Relaxed structures: Al0.25Ga0.75N/Al0.8125Ga0.1875N on Al0.625Ga0.375N(10−10)

Each layer is strained to the substrate's lattice, and an alloy is one quasirandom cell.

Bulk Al0.8125Ga0.1875N, strained in its (10-10) plane (13 Al, 3 Ga and 16 N atoms), relaxed in r2SCAN+rVV10:
32
Lattice="10.098 0 0 0 6.264 0 0 -3.132 5.3781" pbc="T T T"
N 0.625 1.531 0.881
Al 3.786 1.562 0.896
N 5.688 1.565 0.901
Al 8.812 1.563 0.896
N 0.601 4.734 0.92
Al 3.799 4.702 0.902
N 5.698 4.697 0.904
Al 8.799 4.7 0.898
Al 1.262 0.001 1.786
N 3.173 -0.001 1.785
Al 6.29 0.001 1.79
N 8.185 0.002 1.75
Ga 1.256 3.134 1.79
N 3.223 3.133 1.788
Al 6.298 3.13 1.79
N 8.21 3.128 1.786
N 0.684 -0.033 3.572
Al 3.783 -0.006 3.584
N 5.692 -0.003 3.588
Ga 8.819 -0.004 3.586
Al 3.799 3.138 3.588
N 5.698 3.134 3.588
Al 8.8 3.134 3.587
N 0.602 3.168 3.609
Al 1.263 -1.571 4.485
N 3.173 -1.57 4.479
Al 6.29 -1.567 4.483
N 8.184 -1.599 4.499
Ga 1.269 1.575 4.484
N 3.233 1.569 4.479
Al 6.286 1.566 4.48
N 8.188 1.597 4.494

A superlattice of the two layers (34 Al, 30 Ga and 64 N atoms), relaxed in r2SCAN:
128
Lattice="10.098 0 0 0 6.264 0 0 0 21.7953" pbc="T T T"
N 0.686 1.527 0.901
Ga 3.78 1.556 0.912
N 5.721 1.602 0.896
Ga 8.831 1.561 0.909
Ga 3.793 4.707 0.924
N 5.735 4.664 0.911
Ga 8.818 4.7 0.918
N 0.665 4.733 0.954
Ga 6.294 0.009 1.85
Ga 1.255 3.124 1.845
N 3.183 3.131 1.848
Al 6.302 3.126 1.839
N 8.183 3.126 1.841
Al 1.264 0.005 1.85
N 3.153 0 1.897
N 8.221 0.003 1.861
N 0.673 0.005 3.635
N 5.749 3.095 3.649
Al 3.783 0.003 3.679
N 5.66 0.039 3.691
Ga 8.836 0.008 3.685
N 0.646 3.126 3.675
Ga 3.808 3.127 3.677
Ga 8.81 3.123 3.676
N 3.206 1.534 4.599
Ga 1.272 1.564 4.609
Al 6.293 1.561 4.604
N 8.171 1.561 4.618
Ga 1.269 4.699 4.6
N 3.211 4.727 4.592
Ga 6.296 4.706 4.601
N 8.229 4.702 4.615
N 5.737 1.534 6.415
N 0.668 1.602 6.449
Ga 3.797 1.57 6.447
Ga 8.823 1.565 6.442
N 0.679 4.663 6.449
Ga 3.783 4.692 6.449
Ga 8.835 4.699 6.448
N 5.716 4.73 6.454
Ga 1.258 0.003 7.362
N 3.184 0.002 7.384
Al 6.305 0.002 7.361
N 8.183 0 7.377
Al 1.268 3.13 7.362
N 3.154 3.128 7.419
Ga 6.297 3.131 7.375
N 8.223 3.132 7.384
N 0.673 3.133 9.144
N 0.646 0 9.188
Al 3.777 3.133 9.206
Ga 8.832 3.138 9.212
N 5.659 3.166 9.213
N 5.747 6.232 9.166
Ga 3.804 6.262 9.214
Ga 8.805 6.258 9.213
Ga 1.266 1.569 10.119
N 3.217 1.6 10.147
Ga 6.294 1.571 10.127
Ga 1.268 4.696 10.113
N 3.211 4.662 10.146
Al 6.288 4.695 10.118
N 8.233 1.574 10.165
N 8.172 4.689 10.161
Al 3.781 1.567 11.943
Al 8.808 1.569 11.946
N 0.593 4.736 11.933
Al 3.791 4.698 11.934
N 5.689 4.7 11.923
Al 8.793 4.696 11.931
N 0.608 1.534 11.951
N 5.671 1.565 11.978
N 8.176 0 12.78
Ga 1.248 3.143 12.828
N 3.212 3.137 12.83
Al 6.29 3.139 12.829
N 8.199 3.133 12.827
Al 1.256 6.259 12.817
N 3.164 6.26 12.815
Al 6.282 6.258 12.827
Al 3.789 3.14 14.625
N 5.687 3.138 14.626
Al 8.788 3.136 14.624
N 0.59 3.172 14.648
N 0.676 6.227 14.605
Al 3.773 6.257 14.616
N 5.682 6.258 14.625
Ga 8.81 6.259 14.618
Ga 1.257 1.574 15.517
N 3.223 1.568 15.51
Al 6.275 1.566 15.514
N 8.178 1.596 15.526
Al 1.253 4.693 15.525
N 3.162 4.695 15.513
Al 6.278 4.698 15.522
N 8.173 4.667 15.533
N 0.59 1.602 17.336
Al 3.788 1.57 17.31
N 5.687 1.565 17.317
Al 8.787 1.568 17.307
N 0.613 4.663 17.299
Al 3.776 4.694 17.306
N 5.676 4.699 17.317
Al 8.801 4.695 17.306
Ga 1.244 0.001 18.21
N 3.211 0.001 18.194
Al 1.251 3.133 18.204
N 3.162 3.131 18.192
Al 6.278 3.133 18.202
N 8.172 3.134 18.156
Al 6.287 6.262 18.206
N 8.199 6.26 18.193
N 0.589 0.034 20.034
Al 3.793 0.005 19.988
N 5.688 0.001 20.008
Al 8.794 0.001 19.988
N 0.673 3.098 19.994
Al 3.778 3.126 19.986
N 5.681 3.13 20.001
Ga 8.812 3.128 19.989
N 8.168 1.531 20.879
Al 1.258 1.56 20.904
N 3.155 1.559 20.853
Al 6.282 1.568 20.894
Ga 1.262 4.705 20.91
N 3.215 4.703 20.858
Al 6.28 4.695 20.898
N 8.175 4.73 20.879
